Orthorhombic LaGaPBi from first principles

This crystal was derived from LaGaSbBi (C2221; itself a constructed crystal) by replacing Sb by P.

Method
VASP relaxed the cell in r2SCAN, with PBE PAW potentials (P, Ga_d, La, Bi_d), a 450 eV cutoff, Gaussian smearing of 0.1 eV. A copy was also relaxed with PBEsol (VASP) and the machine-learned potential PET-MAD-S 1.6.

Computing times, on virtual CPUs of a shared Intel Xeon server
Method | k-points | One run
r2SCAN (VASP) | 8×8×8 | 2.4 min on 16 CPUs
PBEsol (VASP) | 8×8×8 | 3 min on 4 CPUs
r2SCAN-L (VASP) | 8×8×8 | 15 min on 6 CPUs
HSE06 (VASP) | 8×8×8 | 2.3 h on 16 CPUs
PET-MAD-S 1.6 | n/a | under 1 s on 1 CPU
One run is the wall time to compute the 8-atom cell from scratch, at fixed geometry with those k-points, plus any analysis of its bands, orbitals and charges, which differs between methods. HSE06 (VASP) takes its exact exchange from every second k-point along each axis.

The formation energy's elemental references include orthorhombic P. The density of states is a broadened average over interpolated bands, and can be 20% or more from the value at the Fermi level itself.

Structure
The crystal is orthorhombic (C2221). Its primitive cell in POSCAR format:
LaGaPBi
1.0
4.2583 0 0
0 0 4.2753
2.1292 -11.3506 0
Ga P La Bi
2 2 2 2
Direct
0.1923 0.5 0
0.8077 0 0
0.4179 0.75 0.1642
0.5821 0.25 0.8358
0.128 0.75 0.7439
0.872 0.25 0.2561
0.7501 0.75 0.4999
0.2499 0.25 0.5001

Properties
Method | Formation energy (eV/atom) | Volume per atom (Å³) | Bulk modulus (GPa) | Density of states at E_F (states/eV per atom)
r2SCAN | −0.783 | 25.83 | n/a | 0.03
PBEsol | −0.685 | 24.92 | n/a | 0.05
PET-MAD-S 1.6 | −0.774 | 25.78 | 62 | n/a

It has no band gap in r2SCAN. It has none in HSE06 either. With 11×11×11 k-points in place of 8×8×8, r2SCAN gives a density of states at E_F of 0.07 states/eV per atom.

Stability
At 0 K, PET-MAD-S 1.6 finds no imaginary vibration in a supercell of 32 atoms.